Relaxed structures from a DFT study of the reaction CH3(g) + H* → CH4(g) (abstraction by a radical) at a surface C atom on H-covered 4H-SiC(000-1)

They can include metastable forms and reference structures, such as a clean host or a free molecule. Learned potentials proposed many of the starting structures, and made any amorphous part.

A slab (C48H24Si48), relaxed in r2SCAN+rVV10 with the first 36 atoms held:
120
Lattice="10.6518 0 0 -5.3259 9.2247 0 0 0 27.5" pbc="T T F"
H 3.551 0 6
H 8.877 0 6
H 0.888 1.538 6
H 6.213 1.538 6
H -1.775 3.075 6
H 3.551 3.075 6
H 0.888 4.612 6
H 6.213 4.612 6
H -1.775 6.15 6
H 3.551 6.15 6
H -4.438 7.687 6
H 0.888 7.687 6
Si 3.551 0 7.49
Si 8.877 0 7.49
Si 0.888 1.538 7.49
Si 6.213 1.538 7.49
Si -1.775 3.075 7.49
Si 3.551 3.075 7.49
Si 0.888 4.612 7.49
Si 6.213 4.612 7.49
Si -1.775 6.15 7.49
Si 3.551 6.15 7.49
Si -4.438 7.687 7.49
Si 0.888 7.687 7.49
C 0 0 8.117
C 5.326 0 8.117
C 2.663 1.538 8.117
C 7.989 1.538 8.117
C 0 3.075 8.117
C 5.326 3.075 8.117
C -2.663 4.612 8.117
C 2.663 4.612 8.117
C 0 6.15 8.117
C 5.326 6.15 8.117
C -2.663 7.687 8.117
C 2.663 7.687 8.117
Si 0 0 10.007
Si 5.326 0 10.007
Si 2.663 1.537 10.007
Si 7.989 1.537 10.008
Si 0 3.075 10.007
Si 5.326 3.075 10.008
Si -2.663 4.612 10.007
Si 2.663 4.613 10.007
Si 0 6.15 10.007
Si 5.326 6.15 10.007
Si -2.663 7.687 10.007
Si 2.663 7.687 10.007
C 3.551 0 10.642
C 8.876 0 10.642
C 0.888 1.537 10.642
C 6.214 1.537 10.642
C -1.775 3.075 10.641
C 3.551 3.075 10.641
C 0.888 4.612 10.642
C 6.214 4.612 10.642
C -1.775 6.15 10.641
C 3.55 6.15 10.641
C -4.438 7.687 10.642
C 0.887 7.687 10.641
Si 3.551 0 12.525
Si 8.877 0 12.525
Si 0.888 1.537 12.525
Si 6.214 1.537 12.525
Si -1.775 3.075 12.525
Si 3.551 3.075 12.525
Si 0.888 4.612 12.525
Si 6.213 4.612 12.525
Si -1.776 6.15 12.525
Si 3.55 6.15 12.525
Si -4.438 7.687 12.525
Si 0.888 7.687 12.525
C 1.775 0 13.155
C 7.101 0 13.155
C -0.888 1.538 13.155
C 4.438 1.537 13.155
C 1.775 3.075 13.155
C 7.101 3.075 13.154
C -0.888 4.613 13.154
C 4.438 4.612 13.155
C -3.551 6.15 13.154
C 1.775 6.15 13.154
C -0.888 7.688 13.154
C 4.438 7.687 13.155
Si 1.775 0 15.045
Si 7.101 0 15.045
Si -0.888 1.538 15.045
Si 4.438 1.537 15.045
Si 1.775 3.075 15.045
Si 7.101 3.075 15.045
Si -0.888 4.613 15.045
Si 4.438 4.612 15.046
Si -3.551 6.15 15.045
Si 1.775 6.15 15.045
Si -0.888 7.687 15.045
Si 4.438 7.687 15.045
C 3.551 0 15.642
C 8.877 0 15.642
C 0.888 1.538 15.642
C 6.214 1.537 15.642
C -1.775 3.075 15.642
C 3.551 3.075 15.642
C 0.887 4.612 15.642
C 6.213 4.613 15.642
C 3.55 6.15 15.642
C -1.775 6.15 15.642
C -4.438 7.687 15.642
C 0.888 7.687 15.642
H 3.551 0.001 16.743
H 8.877 0 16.743
H 0.888 1.538 16.743
H 6.214 1.537 16.742
H -1.775 3.075 16.743
H 3.551 3.075 16.743
H 0.887 4.612 16.743
H 6.213 4.613 16.743
H 3.551 6.15 16.743
H -1.776 6.15 16.742
H -4.438 7.687 16.743
H 0.888 7.687 16.743
